Relaxed structures: Pm-3m CsAu(110) on Cmc21 Y3GaO6(110)

3 cells of CsAu(110) on 2 of Y3GaO6(110), with [1-11] along [1-10]; the film is strained by +4.7% and −3.0% in the plane and −0.7% along its normal. The learned potential PET-MAD placed the film on the substrate, for up to three pairs of terminations. DFT then relaxed up to 6 Å on each side of the interface, with the rest of the substrate held and the rest of the film rigid, and the same atoms of each slab alone.

The interface (24 Au, 24 Cs, 12 Ga, 72 O and 36 Y atoms), relaxed in r2SCAN+rVV10:
168
Lattice="0 7.0733 0 -10.7917 0 0 0 0 56" pbc="T T F"
O -9.279 6.769 6.641
O -3.883 6.769 6.641
O -9.419 2.819 6.883
O -4.023 2.819 6.883
Y -8.536 4.748 6.921
Y -3.14 4.748 6.921
Ga -8.586 1.254 7.373
Ga -3.191 1.254 7.373
O -6.8 1.378 7.703
O -1.404 1.378 7.703
O -6.862 4.736 8.186
O -1.466 4.736 8.186
Y -5.616 6.663 8.297
Y -0.22 6.663 8.297
O -9.616 4.93 8.744
O -4.22 4.93 8.744
Y -5.439 3.001 8.831
Y -0.043 3.001 8.831
O -9.523 1.089 9.062
O -4.128 1.089 9.062
O -6.798 6.801 10.195
O -1.402 6.801 10.195
Y -8.102 4.803 10.358
Y -2.706 4.803 10.358
O -6.875 2.923 10.568
O -1.479 2.923 10.568
O -9.578 3.186 10.867
O -4.182 3.186 10.867
Y -8.356 1.34 10.968
Y -2.96 1.34 10.968
O -9.396 6.394 11.583
O -4 6.394 11.583
Ga -5.814 6.576 11.745
Ga -0.419 6.576 11.745
O -6.783 5.096 12.349
O -1.387 5.096 12.349
Y -5.646 3.146 12.472
Y -0.25 3.146 12.472
O -6.591 0.837 12.809
O -1.195 0.837 12.809
O -9.289 1.512 13.347
O -3.893 1.512 13.347
Y -8.344 6.276 13.684
Y -2.948 6.276 13.684
O -9.481 4.327 13.807
O -4.085 4.327 13.807
Ga -8.512 2.847 14.411
Ga -3.117 2.847 14.411
O -6.692 3.04 14.565
O -1.296 3.04 14.565
Y -5.646 1.023 15.135
Y -0.25 1.023 15.135
O -6.874 6.235 15.303
O -1.478 6.235 15.303
O -9.572 6.527 15.536
O -4.176 6.527 15.536
Y -5.396 4.613 15.819
Y 0 4.613 15.819
O -9.481 2.587 15.989
O -4.085 2.587 15.989
O -6.783 1.337 17.063
O -1.387 1.337 17.063
Y -8.094 6.385 17.232
Y -2.698 6.385 17.232
O -6.874 4.471 17.516
O -1.478 4.471 17.516
O -9.572 4.762 17.748
O -4.176 4.762 17.748
Y -8.344 2.901 17.917
Y -2.948 2.901 17.917
O -9.39 0.884 18.487
O -3.994 0.884 18.487
Ga -5.814 1.077 18.641
Ga -0.419 1.077 18.641
O -6.783 6.67 19.245
O -1.387 6.67 19.245
Y -5.646 4.721 19.368
Y -0.25 4.721 19.368
O -6.591 2.412 19.705
O -1.195 2.412 19.705
O -9.289 3.087 20.243
O -3.893 3.087 20.243
Y -8.344 0.778 20.579
Y -2.948 0.778 20.579
O -9.481 5.902 20.703
O -4.085 5.902 20.703
Ga -8.511 4.426 21.297
Ga -3.116 4.426 21.286
O -6.696 4.607 21.464
O -1.301 4.618 21.462
Y -5.655 2.579 22.021
Y -0.243 2.589 22.015
O -6.876 0.72 22.192
O -1.473 0.753 22.176
O -9.559 1.015 22.479
O -4.181 1.01 22.456
Y -5.398 6.183 22.725
Y -0.001 6.199 22.715
O -9.479 4.177 22.869
O -4.083 4.179 22.855
O -6.838 2.841 23.925
O -1.38 2.894 23.918
Y -8.107 0.883 24.191
Y -2.72 0.946 24.157
O -1.519 6.132 24.334
O -6.917 6.039 24.361
Y -2.866 4.433 24.734
Y -8.326 4.389 24.782
O -9.6 6.297 24.767
O -4.196 6.285 24.778
O -4.005 2.572 25.322
O -9.399 2.499 25.468
Ga -5.815 2.654 25.485
Ga -0.425 2.694 25.538
O -1.355 1.221 26.133
O -6.514 1.093 26.18
Y -5.756 6.138 26.235
Y -0.396 6.351 26.211
O -6.541 4.088 26.392
O -1.082 4.234 26.353
Cs -3.646 2.009 28.066
Au -8.814 5.909 28.108
Cs -7.952 2.257 28.309
Au -3.481 5.694 28.402
Cs -0.491 3.548 29.022
Au -0.886 6.909 29.175
Cs -5.864 4.768 31.164
Au -2.385 5.504 31.184
Au -5.875 1.234 31.361
Cs -9.317 6.757 31.632
Au -9.194 3.214 31.742
Cs -2.333 1.886 31.813
Au -0.412 0.811 34.508
Cs -7.607 1.99 34.508
Au -4.01 3.169 34.508
Cs -0.412 4.348 34.508
Au -7.607 5.526 34.508
Cs -4.01 6.705 34.508
Au -5.808 0.811 37.464
Cs -2.211 1.99 37.464
Au -9.405 3.169 37.464
Cs -5.808 4.348 37.464
Au -2.211 5.526 37.464
Cs -9.405 6.705 37.464
Au -0.412 0.811 40.419
Cs -7.607 1.99 40.419
Au -4.01 3.169 40.419
Cs -0.412 4.348 40.419
Au -7.607 5.526 40.419
Cs -4.01 6.705 40.419
Au -5.808 0.811 43.375
Cs -2.211 1.99 43.375
Au -9.405 3.169 43.375
Cs -5.808 4.348 43.375
Au -2.211 5.526 43.375
Cs -9.405 6.705 43.375
Cs -7.602 1.991 46.278
Cs -0.407 4.349 46.278
Cs -4.005 6.707 46.278
Au -0.408 0.819 46.367
Au -4.005 3.176 46.367
Au -7.602 5.534 46.367
Au -5.803 0.816 49.132
Au -9.401 3.174 49.132
Au -2.206 5.532 49.132
Cs -2.204 1.991 49.324
Cs -5.801 4.349 49.324
Cs -9.399 6.706 49.324

The strained slab of Pm-3m CsAu(110) alone (24 Au and 24 Cs atoms), relaxed in r2SCAN+rVV10:
48
Lattice="0 7.0733 0 -10.7917 0 0 0 0 34.56" pbc="T T F"
Cs -7.594 2.032 6.898
Cs -0.4 4.39 6.898
Cs -3.997 6.747 6.898
Au -0.402 0.857 7.087
Au -3.999 3.215 7.087
Au -7.597 5.573 7.087
Au -5.802 0.854 9.855
Cs -2.204 2.03 9.942
Au -9.399 3.212 9.855
Cs -5.801 4.387 9.942
Au -2.205 5.57 9.855
Cs -9.398 6.745 9.942
Au -0.407 0.852 12.846
Cs -7.602 2.031 12.846
Au -4.005 3.209 12.846
Cs -0.407 4.388 12.846
Au -7.602 5.567 12.846
Cs -4.005 6.746 12.846
Au -5.803 0.852 15.802
Cs -2.206 2.031 15.802
Au -9.401 3.209 15.802
Cs -5.803 4.388 15.802
Au -2.206 5.567 15.802
Cs -9.401 6.746 15.802
Au -0.407 0.852 18.758
Cs -7.602 2.031 18.758
Au -4.005 3.209 18.758
Cs -0.407 4.388 18.758
Au -7.602 5.567 18.758
Cs -4.005 6.746 18.758
Au -5.803 0.852 21.713
Cs -2.206 2.031 21.713
Au -9.401 3.209 21.713
Cs -5.803 4.388 21.713
Au -2.206 5.567 21.713
Cs -9.401 6.746 21.713
Cs -7.597 2.032 24.617
Cs -0.403 4.39 24.617
Cs -4 6.748 24.617
Au -0.403 0.859 24.705
Au -4 3.217 24.705
Au -7.597 5.575 24.705
Au -5.798 0.857 27.47
Au -9.396 3.215 27.47
Au -2.201 5.573 27.47
Cs -2.199 2.032 27.662
Cs -5.796 4.389 27.662
Cs -9.394 6.747 27.662
